Relaxed structures: Fm-3m GeTe(100) on I-42m Cu2CdGeTe4(001)

2 cells of GeTe(100) on 1 of Cu2CdGeTe4(001), with [010] along [100]; the film is strained by +3.5% and +3.5% in the plane and −0.2% along its normal. The learned potential PET-MAD placed the film on the substrate, for up to three pairs of terminations. DFT then relaxed up to 6 Å on each side of the interface, with the rest of the substrate held and the rest of the film rigid, and the same atoms of each slab alone.

The interface (4 Cd, 8 Cu, 20 Ge and 32 Te atoms), relaxed in r2SCAN+rVV10:
64
Lattice="6.1527 0 0 0 6.1527 0 0 0 60.48" pbc="T T F"
Cu 3.08 0.031 7.636
Te 4.927 1.585 7.676
Te 1.264 4.595 7.678
Cd 3.074 3.067 9.251
Ge 6.15 6.15 9.367
Te 1.471 1.457 10.977
Te 4.674 4.692 10.975
Cu 3.076 0 12.309
Cu 0 3.076 12.309
Te 4.527 1.626 13.65
Te 1.626 4.527 13.65
Cd 0 0 15.294
Ge 3.076 3.076 15.294
Te 1.626 1.626 16.938
Te 4.527 4.527 16.938
Cu 3.076 0 18.278
Cu 0 3.076 18.278
Te 4.702 1.45 19.619
Te 1.45 4.702 19.619
Ge 0 0 21.263
Cd 3.076 3.076 21.263
Te 1.45 1.45 22.907
Te 4.702 4.702 22.907
Cu 3.076 0 24.247
Cu 0 3.076 24.247
Te 4.527 1.631 25.582
Te 1.609 4.539 25.579
Cd 6.128 0.006 27.246
Ge 3.061 3.086 27.221
Te 1.835 1.43 28.859
Te 4.54 4.5 28.883
Cu 5.966 2.598 29.747
Te 4.679 1.702 31.84
Te 1.657 4.825 31.832
Ge 1.809 2.063 31.942
Ge 4.448 5.082 31.937
Ge 1.475 5.07 34.69
Te 1.631 1.73 34.812
Ge 4.958 2.01 34.796
Te 4.781 4.806 34.786
Ge 1.67 1.779 37.828
Te 4.747 1.779 37.828
Te 1.67 4.855 37.828
Ge 4.747 4.855 37.828
Te 1.67 1.779 40.795
Ge 4.747 1.779 40.795
Ge 1.67 4.855 40.795
Te 4.747 4.855 40.795
Ge 1.67 1.779 43.761
Te 4.747 1.779 43.761
Te 1.67 4.855 43.761
Ge 4.747 4.855 43.761
Te 1.67 1.779 46.728
Ge 4.747 1.779 46.728
Ge 1.67 4.855 46.728
Te 4.747 4.855 46.728
Te 4.873 1.653 49.875
Te 1.796 4.729 49.875
Ge 1.582 1.866 49.971
Ge 4.658 4.943 49.971
Ge 4.628 1.904 52.622
Ge 1.551 4.98 52.622
Te 1.8 1.643 52.763
Te 4.877 4.72 52.763

The strained slab of Fm-3m GeTe(100) alone (16 Ge and 16 Te atoms), relaxed in r2SCAN+rVV10:
32
Lattice="6.1527 0 0 0 6.1527 0 0 0 34.56" pbc="T T F"
Te 4.675 1.704 6.827
Te 1.753 4.779 6.828
Ge 1.903 2.026 6.977
Ge 4.521 5.104 6.976
Ge 4.913 1.98 9.624
Ge 1.508 5.055 9.625
Te 1.626 1.713 9.725
Te 4.797 4.791 9.724
Ge 1.672 1.848 12.83
Te 4.749 1.848 12.83
Te 1.672 4.924 12.83
Ge 4.749 4.924 12.83
Te 1.672 1.848 15.797
Ge 4.749 1.848 15.797
Ge 1.672 4.924 15.797
Te 4.749 4.924 15.797
Ge 1.672 1.848 18.763
Te 4.749 1.848 18.763
Te 1.672 4.924 18.763
Ge 4.749 4.924 18.763
Te 1.672 1.848 21.73
Ge 4.749 1.848 21.73
Ge 1.672 4.924 21.73
Te 4.749 4.924 21.73
Te 4.875 1.722 24.877
Te 1.798 4.798 24.877
Ge 1.584 1.936 24.973
Ge 4.66 5.012 24.973
Ge 4.63 1.973 27.624
Ge 1.553 5.049 27.624
Te 1.802 1.713 27.764
Te 4.879 4.789 27.764
